Relaxed structures from a DFT study of interstitial H near the interface of amorphous Al2O3 on amorphous InGaZn4O7

They can include metastable forms and reference structures, such as a clean host or a free molecule. Learned potentials proposed many of the starting structures, and made any amorphous part.

A periodic cell (Al52Ga11HIn11O155Zn44, charge +1), relaxed in HSE06:
274
Lattice="11 0 0 0 11 0 0 0 25.5228" pbc="T T T"
Al 3.625 1.382 0.044
Zn 3.535 4.529 0.016
O 8.471 7.64 0.146
Zn 0.538 1.372 0.222
Al 10.672 4.597 0.328
In 7.327 5.682 0.348
Zn 2.164 7.09 0.443
Zn 10.458 7.884 0.435
Zn 5.073 8.666 0.405
Ga 6.656 0.516 0.505
O 5.524 4.199 0.459
O 7.033 9.745 0.581
O 3.198 8.915 0.772
O 5.999 7.134 1.346
Zn 8.598 2.356 1.415
O 2.965 5.683 1.427
O 3.987 1.896 1.691
O 10.402 1.609 1.808
O 7.77 4.077 2.035
O 6.891 1.395 2.103
O 10.855 4.505 2.102
O 0.877 7.644 2.058
In 7.74 8.374 2.104
In 5.741 3.219 2.444
Zn 4.452 6.522 2.404
Zn 1.33 5.737 2.597
Zn 2.357 8.964 2.643
O 8.873 6.767 2.788
Zn 10.74 10.949 2.821
O 9.497 9.469 2.877
O 1.686 10.758 2.915
Ga 3.057 1.002 3.046
Zn 0.328 2.824 3.159
O 4.807 4.893 3.39
Zn 10.455 7.78 3.525
In 8.949 4.88 3.638
O 3.778 7.931 3.616
O 6.917 9.538 3.599
O 4.396 0.04 3.835
Zn 6.319 0.599 3.837
O 2.179 2.491 3.787
O 5.601 2.503 4.415
O 1.896 5.491 4.474
Zn 5.272 8.936 4.466
Ga 8.627 9.995 4.546
O 10.194 3.406 4.669
In 3.346 3.909 4.728
O 10.274 0.169 4.793
O 0.878 8.383 4.832
Zn 5.713 5.731 4.907
Zn 2.571 7.339 5.078
O 9.942 6.246 5.209
O 7.662 0.386 5.339
O 7.544 5.012 5.256
Zn 0.909 10.297 5.397
O 6.341 7.375 5.6
Zn 4.274 0.513 5.716
O 8.935 8.613 5.717
In 0.35 4.803 5.798
Zn 9.413 1.527 5.936
Ga 8.127 6.858 5.907
O 4.628 4.613 6.138
O 2.423 0.237 6.208
In 6.473 3.229 6.205
O 5.048 9.751 6.213
In 10.719 7.876 6.603
O 1.827 3.588 6.681
O 3.245 7.729 6.84
Zn 6.627 10.798 6.906
O 5.393 1.458 7.04
Zn 1.545 1.66 7.073
O 8.205 2.437 7.152
Zn 5.355 8.147 7.262
O 0.727 9.484 7.404
Zn 2.841 9.6 7.417
O 0.598 6.147 7.484
O 10.721 1.466 7.603
O 8.739 6.946 7.744
Zn 4.709 5.107 8.019
O 6.29 4.047 8.209
Zn 2.356 6.798 8.252
O 6.758 9.634 8.444
Ga 1.989 3.849 8.546
Zn 4.255 1.181 8.588
Zn 9.72 2.849 8.558
O 5.609 6.758 8.56
Zn 0.054 10.813 8.641
Zn 7.008 2.356 8.809
O 2.586 2.135 8.912
Zn 7.336 5.642 8.851
O 3.851 10.303 8.937
Zn 10.275 5.72 8.99
O 3.135 5.124 9.15
In 8.329 8.524 9.157
O 8.814 4.469 9.347
O 0.417 3.989 9.444
O 9.524 10.124 9.703
O 5.7 1.4 9.947
O 2.374 7.747 9.873
O 8.576 2.04 10.085
Zn 5.714 10.24 10.098
O 1.19 10.961 10.246
O 10.47 7.127 10.298
O 7.552 7.092 10.432
Zn 5.543 7.279 10.419
In 2.867 9.614 10.701
Ga 8.586 0.371 10.83
In 2.155 1.688 10.983
Ga 8.44 3.676 11.109
Ga 1.112 7.265 11.08
Zn 3.49 5.1 11.244
O 4.78 8.848 11.261
Ga 5.426 2.466 11.404
O 6.624 3.888 11.368
Zn 0.424 4.393 11.402
Zn 10.809 9.976 11.401
O 7.201 10.372 11.366
O 3.727 3.177 11.549
Zn 9.003 6.957 11.739
O 3.478 0.315 11.84
O 9.614 4.925 11.851
O 4.961 6.138 11.961
O 1.723 5.769 12.064
O 1.211 8.817 12.059
O 9.81 0.42 12.18
O 0.75 2.649 12.175
O 9.411 8.642 12.682
Zn 6.49 5.296 12.782
O 8.471 2.622 12.896
Zn 4.746 7.843 12.99
Zn 7.762 9.587 13.032
O 5.642 1.622 13.143
Ga 10.2 1.97 13.133
Al 4.126 0.533 13.434
O 8.014 6.226 13.632
Zn 0.037 8.576 13.698
Zn 9.682 5.274 13.797
O 3.017 7.537 13.883
Zn 4.315 3.259 14.035
Al 2.015 6.076 14.02
Ga 7.126 2.413 14.116
O 6.347 8.301 14.14
Zn 1.581 2.675 14.153
O 2.735 4.435 14.232
O 0.235 6.661 14.241
O 3.21 1.661 14.32
O 6.2 4.059 14.343
O 0.202 1.24 14.435
O 10.538 3.72 14.398
O 4.24 9.984 14.352
O 7.22 10.619 14.627
Al 2.868 8.919 14.945
O 1.247 9.618 14.865
Al 7.599 7.309 14.982
Al 5.8 9.741 15.263
Al 0.373 10.994 15.569
O 7.787 1.876 15.782
O 9.063 7.814 15.872
Al 8.128 0.171 15.995
O 4.383 5.707 15.983
O 1.847 6.026 15.994
O 9.718 10.419 15.984
Al 10.755 3.763 16.112
Al 2.978 4.439 16.113
Al 5.897 4.75 16.053
Al 0.196 6.703 16.061
O 4.597 3.251 16.157
O 1.496 3.261 16.256
O 6.92 6.336 16.284
O 5.334 0.152 16.575
O 10.094 5.411 16.584
O 3.206 8.406 16.591
O 6.376 8.886 16.717
O 7.368 4.126 17.011
Al 9.751 8.96 16.98
O 0.912 0.526 17.074
Al 4.837 1.781 17.094
O 0.345 8.179 17.087
O 9.849 2.849 17.245
Al 3.505 6.502 17.359
Al 1.622 1.992 17.51
Al 7.965 2.516 17.534
Al 8.485 5.404 17.466
O 7.733 0.011 17.745
Al 6.42 7.457 17.809
Al 1.94 8.653 17.824
O 3.288 1.528 17.932
O 3.076 4.744 17.887
Al 6.076 10.242 17.989
O 6.149 2.341 18.225
O 5.055 6.487 18.408
O 7.762 6.585 18.625
O 2.451 7.202 18.621
O 9.46 9.401 18.682
O 2.228 10.033 18.838
O 1.092 2.943 18.904
O 8.785 1.894 19.105
Al 10.194 3.063 19.085
O 9.159 4.568 19.062
O 5.944 8.801 19.075
Al 8.93 0.128 19.247
Al 3.327 0.344 19.247
O 5.083 0.115 19.354
Al 2.486 4.183 19.399
Al 5.678 3.071 19.723
O 3.901 3.129 20.038
O 1.159 5.272 20.059
Al 8.284 5.663 20.107
Al 5.163 5.969 20.07
O 0.741 8.41 20.142
Al 10.024 8.501 20.07
O 10.673 0.228 20.253
Al 2.046 6.961 20.322
O 6.414 4.668 20.363
Al 1.194 10.14 20.412
O 9.406 6.968 20.531
O 3.549 5.642 20.611
Al 5.005 8.684 20.566
O 7.744 10.801 20.566
O 2.435 0.432 20.787
Al 6.098 0.354 20.896
O 10.55 3.01 20.939
O 3.287 8.383 20.97
O 5.843 2.077 21.15
O 5.827 7.181 21.187
Al 0.65 4.301 21.395
O 9.504 9.171 21.644
Al 10.758 1.397 21.664
O 5.291 9.986 21.689
Al 4.123 2.683 21.813
O 2.28 3.712 22.038
O 8.268 5.514 22.007
O 1.828 6.671 22.122
Al 9.019 7.376 22.212
Al 8.395 10.464 22.234
O 0.932 10.088 22.369
O 9.27 1.065 22.538
Al 6.553 4.603 22.486
Al 3.324 5.393 22.475
Al 2.34 0.335 22.588
O 4.803 4.178 22.556
Al 2.931 8.12 22.738
O 3.934 1.184 22.763
O 1.078 1.646 22.927
O 10.842 4.846 22.881
O 6.834 0.339 22.963
O 7.749 3.361 23.038
O 7.597 7.978 22.99
Al 5.91 7.326 23.071
O 4.176 6.905 23.152
Al 9.121 4.532 23.267
O 10.418 7.501 23.294
Al 10.621 9.323 23.411
Al 5.045 10.606 23.394
Al 7.904 1.674 23.482
O 3.245 9.875 23.482
Al 0.847 6.387 23.646
Al 1.719 3.267 23.785
O 6.489 5.78 23.86
O 8.951 9.928 23.912
O 2.299 5.108 24.03
O 5.746 8.894 24.12
O 1.917 7.898 24.222
Al 7.679 8.885 24.576
O 3.157 2.823 24.745
O 9.066 4.691 25.037
Al 2.106 9.617 25.008
O 5.052 0.44 25.081
O 0.45 3.205 25.084
O 0.282 9.547 25.11
O 7.89 1.638 25.218
H 5.761 3.607 25.26
O 2.162 0.396 25.417
O 0.325 6.153 25.389

A periodic cell (Al52Ga11HIn11O155Zn44, net moment 1 μB), relaxed in HSE06:
274
Lattice="11 0 0 0 11 0 0 0 25.5228" pbc="T T T"
Al 3.623 1.346 0.017
Zn 3.571 4.39 0.016
O 5.514 3.875 0.142
Zn 0.562 1.341 0.164
O 8.568 7.762 0.152
Al 10.698 4.589 0.304
Zn 2.248 6.976 0.343
Zn 5.097 8.637 0.349
Zn 10.526 7.907 0.402
Ga 6.651 0.501 0.474
O 7.011 9.733 0.549
In 7.585 5.829 0.639
O 3.208 8.842 0.752
Zn 8.623 2.291 1.429
O 3.007 5.615 1.403
O 6.024 7.204 1.401
O 3.96 1.861 1.675
O 10.452 1.556 1.811
O 7.768 4.005 2.025
O 6.86 1.365 2.081
O 10.882 4.483 2.085
O 0.877 7.604 2.072
In 7.756 8.456 2.087
In 5.721 3.202 2.24
Zn 4.472 6.526 2.359
O 8.687 6.601 2.54
Zn 1.373 5.705 2.55
Zn 2.371 8.905 2.593
Zn 10.727 10.904 2.796
O 9.541 9.367 2.933
Ga 3.065 0.962 3.034
O 1.689 10.687 3.032
Zn 0.358 2.808 3.124
O 4.884 4.88 3.29
Zn 10.492 7.692 3.512
In 8.947 4.83 3.617
O 3.805 7.918 3.599
O 6.961 9.578 3.614
O 4.413 0.017 3.828
Zn 6.319 0.645 3.838
O 2.194 2.453 3.779
H 8.607 2.246 3.944
O 5.549 2.543 4.346
O 1.977 5.47 4.424
Zn 5.29 8.948 4.427
In 3.454 3.862 4.617
Ga 8.64 9.992 4.579
O 10.256 3.434 4.659
O 10.274 0.144 4.786
Zn 5.766 5.72 4.821
O 0.93 8.377 4.841
O 9.969 6.312 5.016
Zn 2.621 7.32 5.059
Zn 1.023 10.319 5.197
O 7.59 5.018 5.263
O 7.659 0.389 5.362
O 6.355 7.369 5.551
Zn 4.267 0.484 5.71
In 0.411 4.855 5.728
O 8.926 8.623 5.773
Ga 8.131 6.856 5.898
Zn 9.408 1.498 5.954
O 4.65 4.641 6.07
O 2.416 0.238 6.192
In 6.457 3.22 6.165
O 5.067 9.737 6.19
In 10.751 7.942 6.574
O 1.812 3.593 6.67
O 3.25 7.724 6.835
Zn 6.614 10.79 6.914
O 5.378 1.458 7.013
Zn 1.518 1.67 7.02
O 8.193 2.454 7.133
Zn 5.329 8.122 7.219
O 0.567 6.174 7.414
Zn 2.792 9.593 7.428
O 0.753 9.477 7.46
O 10.703 1.467 7.592
O 8.734 6.901 7.721
Zn 4.689 5.114 7.96
O 6.263 4.043 8.173
Zn 2.334 6.793 8.231
O 6.76 9.635 8.445
Zn 9.71 2.863 8.543
Ga 1.976 3.838 8.524
O 5.603 6.753 8.531
Zn 4.239 1.188 8.571
Zn 0.052 10.824 8.639
Zn 6.999 2.369 8.793
Zn 7.314 5.629 8.825
O 2.56 2.123 8.89
Zn 10.251 5.728 8.948
O 3.841 10.306 8.916
O 3.124 5.124 9.108
In 8.334 8.511 9.126
O 8.794 4.47 9.338
O 0.4 4.017 9.414
O 9.511 10.124 9.684
O 5.69 1.408 9.924
O 2.367 7.739 9.853
O 8.565 2.044 10.068
Zn 5.707 10.243 10.087
O 1.178 10.964 10.249
O 10.462 7.125 10.267
O 7.546 7.095 10.407
Zn 5.537 7.278 10.392
In 2.855 9.613 10.682
Ga 8.574 0.372 10.81
In 2.15 1.69 10.973
Ga 8.429 3.68 11.101
Ga 1.101 7.263 11.062
Zn 3.479 5.104 11.226
O 4.768 8.844 11.234
Ga 5.409 2.471 11.388
O 6.612 3.891 11.353
Zn 0.411 4.403 11.38
Zn 10.79 9.967 11.392
O 7.184 10.391 11.362
O 3.709 3.18 11.488
Zn 8.991 6.959 11.723
O 3.486 0.315 11.812
O 9.603 4.934 11.84
O 4.953 6.144 11.939
O 1.716 5.769 12.046
O 1.207 8.814 12.038
O 0.734 2.658 12.146
O 9.8 0.428 12.158
O 9.416 8.655 12.645
Zn 6.477 5.298 12.774
O 8.469 2.636 12.884
Zn 4.739 7.853 12.972
Zn 7.756 9.588 13.019
O 5.633 1.633 13.127
Ga 10.196 1.973 13.112
Al 4.119 0.538 13.412
O 8.005 6.241 13.607
Zn 0.032 8.584 13.688
Zn 9.672 5.288 13.792
O 3.017 7.539 13.877
Al 2.018 6.076 14.027
Ga 7.122 2.42 14.107
Zn 1.569 2.7 14.142
Zn 4.315 3.255 14.076
O 6.348 8.333 14.095
O 2.737 4.436 14.226
O 0.235 6.676 14.229
O 3.188 1.667 14.277
O 6.192 4.066 14.333
O 4.233 9.992 14.333
O 0.198 1.253 14.416
O 10.554 3.745 14.388
O 7.221 10.642 14.605
O 1.248 9.636 14.837
Al 2.863 8.926 14.941
Al 7.571 7.319 14.965
Al 5.797 9.767 15.244
Al 0.375 0.009 15.555
O 7.804 1.889 15.761
O 9.037 7.835 15.838
Al 8.133 0.182 15.978
Al 5.901 4.778 16.048
O 4.351 5.691 16.004
O 1.833 6.011 15.984
O 9.722 10.428 15.956
Al 10.771 3.785 16.104
Al 2.97 4.44 16.14
Al 0.202 6.713 16.051
O 4.596 3.245 16.154
O 6.815 6.377 16.221
O 1.502 3.264 16.255
O 5.337 0.166 16.547
O 10.111 5.428 16.58
O 3.185 8.415 16.584
O 6.359 8.9 16.69
O 7.402 4.161 16.967
Al 9.735 8.967 16.959
O 0.913 0.55 17.056
Al 4.847 1.784 17.105
O 0.335 8.192 17.059
O 9.855 2.887 17.235
Al 3.511 6.494 17.395
Al 1.626 2.008 17.525
Al 7.97 2.543 17.512
Al 8.553 5.37 17.53
O 7.741 0.005 17.719
Al 6.422 7.457 17.781
Al 1.925 8.652 17.822
O 3.292 1.536 17.933
O 3.073 4.73 17.924
Al 6.085 10.243 17.964
O 6.175 2.34 18.196
O 5.023 6.566 18.426
O 7.783 6.599 18.554
O 2.42 7.196 18.614
O 9.49 9.434 18.658
O 2.217 10.036 18.826
O 1.098 2.947 18.917
O 8.796 1.899 19.071
Al 10.201 3.078 19.089
O 9.171 4.579 19.085
O 5.994 8.822 19.068
Al 8.944 0.14 19.224
Al 3.331 0.338 19.235
O 5.09 0.13 19.308
Al 2.515 4.189 19.477
Al 5.744 3.102 19.707
O 6.454 4.695 20.04
O 3.95 3.111 20.092
O 1.142 5.296 20.059
Al 8.184 5.63 20.136
Al 5.194 5.935 20.065
O 0.735 8.413 20.137
Al 10.01 8.509 20.053
O 10.678 0.253 20.249
Al 2.034 6.96 20.321
Al 1.183 10.147 20.408
O 9.334 7.003 20.451
O 7.763 10.814 20.545
O 3.576 5.579 20.623
Al 5.055 8.643 20.556
Al 6.11 0.346 20.838
O 2.452 0.42 20.773
O 10.533 3.029 20.927
O 3.326 8.333 20.961
O 5.909 2.067 21.129
O 5.864 7.156 21.176
Al 0.574 4.359 21.406
O 9.524 9.191 21.631
O 5.312 9.989 21.644
Al 10.751 1.428 21.651
Al 4.265 2.631 21.829
O 2.192 3.762 22.023
O 8.376 5.55 22.005
O 1.846 6.641 22.122
Al 9.033 7.297 22.174
Al 8.414 10.494 22.212
O 0.953 10.078 22.343
O 9.245 1.131 22.514
Al 3.29 5.333 22.489
Al 2.356 0.321 22.562
Al 2.99 8.065 22.728
O 3.966 1.148 22.752
O 4.72 4.078 22.801
O 1.075 1.619 22.911
O 10.791 4.818 22.94
O 6.849 0.326 22.987
O 7.64 7.929 22.996
O 4.221 6.822 23.144
Al 5.983 7.212 23.067
O 10.445 7.494 23.25
Al 8.961 4.587 23.32
Al 10.622 9.309 23.348
O 7.564 3.38 23.386
Al 5.076 10.568 23.365
Al 7.913 1.661 23.54
O 3.266 9.847 23.462
Al 0.829 6.358 23.63
Al 1.651 3.266 23.747
O 8.971 9.946 23.875
Al 6.048 4.213 23.985
O 2.284 5.089 24.065
O 5.761 8.866 24.068
O 6.541 5.874 24.199
O 1.949 7.869 24.196
Al 7.705 8.891 24.532
O 3.014 2.733 24.743
Al 2.127 9.571 24.977
O 5.052 0.412 25.06
O 0.394 3.165 25.067
O 9.086 4.754 25.097
O 0.306 9.536 25.057
O 8.03 1.479 25.264
O 0.356 6.157 25.396
O 2.18 0.318 25.477

A periodic cell (Al52Ga11HIn11O155Zn44, charge -1), relaxed in HSE06:
274
Lattice="11 0 0 0 11 0 0 0 25.5228" pbc="T T T"
O 5.399 3.778 0.059
Zn 0.6 1.369 0.162
O 8.551 7.736 0.188
Al 10.668 4.577 0.315
Zn 2.207 6.992 0.386
Zn 10.518 7.877 0.441
Zn 5.095 8.672 0.383
Ga 6.644 0.501 0.488
In 7.519 5.839 0.583
O 7.014 9.729 0.57
O 3.197 8.848 0.757
O 2.988 5.602 1.394
O 6.008 7.229 1.419
Zn 8.575 2.269 1.624
O 3.882 1.87 1.654
O 10.561 1.509 1.784
O 7.522 4.21 1.898
O 6.74 1.388 2.076
O 10.86 4.452 2.1
O 0.886 7.575 2.08
In 7.765 8.418 2.133
In 5.635 3.233 2.201
Zn 4.451 6.522 2.357
Zn 1.365 5.655 2.572
Zn 2.365 8.884 2.609
O 8.78 6.614 2.683
Zn 10.732 10.872 2.749
O 9.553 9.358 2.94
Ga 3.06 0.972 3.048
O 1.708 10.668 3.041
Zn 0.296 2.746 3.193
H 8.791 2.664 3.281
O 4.819 4.886 3.303
Zn 10.445 7.619 3.508
In 8.885 4.661 3.554
O 3.815 7.924 3.603
O 6.981 9.595 3.618
O 4.413 0.022 3.835
O 2.183 2.433 3.83
Zn 6.316 0.685 3.852
O 5.49 2.565 4.355
O 1.979 5.474 4.445
Zn 5.31 8.963 4.402
Ga 8.671 10.026 4.586
In 3.451 3.844 4.668
O 10.303 0.169 4.764
O 10.341 3.401 4.82
Zn 5.788 5.705 4.786
O 0.947 8.389 4.826
O 9.981 6.329 5.12
Zn 2.627 7.315 5.058
Zn 1.064 10.343 5.097
O 7.599 4.975 5.234
O 7.685 0.449 5.322
O 6.396 7.349 5.519
Zn 4.273 0.464 5.723
Zn 9.466 1.635 5.846
In 0.434 4.867 5.777
O 8.925 8.668 5.812
Ga 8.181 6.842 5.854
O 4.676 4.668 6.082
O 2.412 0.213 6.206
In 6.464 3.227 6.154
O 5.126 9.737 6.178
In 10.773 7.954 6.549
O 1.896 3.603 6.691
O 3.268 7.728 6.834
Zn 6.67 10.815 6.88
O 5.387 1.462 7.013
Zn 1.529 1.69 6.982
O 8.2 2.445 7.125
Zn 5.331 8.097 7.159
O 0.607 6.189 7.45
Zn 2.768 9.585 7.443
O 10.732 1.482 7.589
O 0.769 9.407 7.562
O 8.724 6.885 7.718
Zn 4.719 5.131 7.961
O 6.288 4.051 8.183
Zn 2.355 6.808 8.247
Zn 9.705 2.856 8.514
Ga 2.02 3.837 8.543
O 5.629 6.781 8.518
O 6.81 9.725 8.459
Zn 4.25 1.177 8.563
Zn 0.059 10.838 8.623
Zn 7.001 2.353 8.77
Zn 7.35 5.638 8.789
O 2.592 2.125 8.923
Zn 10.287 5.73 8.946
O 3.854 10.297 8.911
O 3.165 5.127 9.131
In 8.34 8.52 9.062
O 8.828 4.47 9.332
O 0.442 4.023 9.429
O 9.524 10.114 9.69
O 5.693 1.417 9.926
O 2.431 7.714 9.895
O 8.573 2.042 10.065
Zn 5.73 10.256 10.084
O 1.193 10.966 10.248
O 10.503 7.107 10.289
O 7.571 7.121 10.389
Zn 5.562 7.297 10.38
In 2.873 9.62 10.675
Ga 8.582 0.366 10.8
In 2.158 1.694 10.979
Ga 8.445 3.681 11.082
Ga 1.136 7.258 11.079
Zn 3.502 5.115 11.213
O 4.792 8.858 11.236
Ga 5.425 2.473 11.389
O 6.632 3.889 11.363
Zn 0.421 4.408 11.381
Zn 10.803 9.957 11.364
O 7.178 10.433 11.394
O 3.731 3.192 11.545
Zn 9.011 6.971 11.697
O 3.493 0.32 11.818
O 9.609 4.931 11.842
O 4.976 6.154 11.932
O 1.219 8.818 12.043
O 9.816 0.417 12.148
O 1.735 5.764 12.071
O 0.741 2.659 12.156
O 9.417 8.651 12.655
Zn 6.493 5.303 12.768
O 8.482 2.635 12.896
Zn 4.744 7.857 12.961
Zn 7.762 9.591 13.018
O 5.638 1.636 13.138
Ga 10.201 1.957 13.098
Al 4.121 0.546 13.416
O 8.01 6.242 13.615
Zn 0.038 8.592 13.682
Zn 9.678 5.295 13.786
O 3.025 7.543 13.883
Zn 4.308 3.264 14.038
Al 2.025 6.078 14.028
Ga 7.127 2.424 14.108
Zn 1.563 2.709 14.146
O 6.345 8.332 14.098
O 2.739 4.44 14.243
O 0.246 6.688 14.243
O 3.183 1.671 14.281
O 6.192 4.069 14.331
O 4.232 9.999 14.334
O 0.182 1.267 14.431
O 10.578 3.772 14.396
O 7.224 10.633 14.616
O 1.248 9.648 14.836
Al 2.863 8.935 14.937
Al 7.567 7.32 14.966
Al 5.794 9.763 15.242
Al 0.37 0.015 15.559
O 7.798 1.886 15.77
O 9.015 7.849 15.854
Al 8.128 0.18 15.988
Al 5.899 4.776 16.042
O 4.354 5.691 16.012
O 1.846 6.019 16.001
O 9.721 10.434 15.97
Al 10.777 3.8 16.11
Al 2.982 4.43 16.144
Al 0.215 6.717 16.06
O 4.594 3.244 16.15
O 6.816 6.375 16.224
O 1.504 3.267 16.264
O 5.333 0.168 16.548
O 10.114 5.442 16.595
O 3.179 8.432 16.583
O 6.324 8.892 16.694
O 7.398 4.163 16.964
Al 9.728 8.971 16.97
O 0.912 0.553 17.059
Al 4.842 1.784 17.102
O 0.33 8.202 17.058
O 9.852 2.899 17.232
Al 3.495 6.49 17.394
Al 1.624 2.01 17.53
Al 7.966 2.55 17.509
Al 8.546 5.377 17.529
O 7.731 10.983 17.726
Al 6.412 7.455 17.784
Al 1.92 8.663 17.818
O 3.288 1.529 17.934
O 3.072 4.725 17.93
Al 6.071 10.235 17.963
O 6.171 2.337 18.196
O 5.008 6.575 18.429
O 7.771 6.597 18.56
O 2.405 7.203 18.608
O 9.485 9.428 18.672
O 2.199 10.04 18.834
O 1.09 2.943 18.922
O 8.794 1.889 19.054
Al 10.192 3.076 19.083
O 9.155 4.574 19.084
O 6.003 8.821 19.077
Al 8.936 0.132 19.233
Al 3.318 0.336 19.245
O 5.077 0.117 19.311
Al 2.511 4.192 19.489
Al 5.731 3.096 19.707
O 6.439 4.69 20.034
O 1.122 5.305 20.039
O 3.938 3.094 20.082
Al 8.17 5.624 20.141
Al 5.184 5.934 20.064
O 0.722 8.413 20.149
Al 9.995 8.507 20.073
O 10.665 0.248 20.262
Al 2.018 6.964 20.314
Al 1.173 10.144 20.427
O 9.32 6.997 20.461
O 3.56 5.571 20.604
Al 5.059 8.639 20.563
O 7.763 10.828 20.564
Al 6.103 0.34 20.831
O 2.449 0.406 20.789
O 10.507 3.027 20.917
O 3.329 8.33 20.952
O 5.896 2.055 21.123
O 5.866 7.149 21.177
Al 0.55 4.364 21.382
O 9.497 9.185 21.646
Al 10.732 1.432 21.655
O 5.335 9.981 21.654
Al 4.247 2.61 21.82
O 2.167 3.761 21.983
O 8.359 5.531 22.004
O 1.834 6.644 22.108
Al 9.02 7.28 22.189
Al 8.407 10.502 22.24
O 0.942 10.066 22.363
O 9.246 1.129 22.55
Al 3.273 5.323 22.469
Al 2.344 0.312 22.589
Al 2.984 8.054 22.724
O 3.962 1.134 22.756
O 4.698 4.069 22.757
O 1.062 1.621 22.884
O 10.78 4.813 22.917
O 6.859 0.323 23.037
O 7.636 7.891 23.038
O 4.21 6.806 23.121
Al 5.967 7.199 23.078
O 10.44 7.48 23.248
Al 8.953 4.567 23.319
O 7.554 3.356 23.398
Al 10.614 9.29 23.373
O 3.272 9.819 23.445
Al 5.079 10.554 23.378
Al 7.934 1.648 23.62
Al 0.827 6.347 23.634
Al 1.608 3.271 23.716
O 8.964 9.928 23.896
Al 6.008 4.171 23.964
O 2.261 5.078 24.03
O 5.755 8.851 24.083
O 6.486 5.839 24.189
O 1.955 7.844 24.198
Al 7.695 8.88 24.562
O 2.957 2.718 24.708
O 0.359 3.177 25.033
Al 2.123 9.549 24.968
O 5.042 0.396 25.067
O 9.081 4.782 25.074
O 0.303 9.487 25.074
O 8.055 1.496 25.349
O 2.179 0.307 25.381
O 0.349 6.139 25.399
Al 3.611 1.353 25.509
Zn 3.509 4.381 25.512
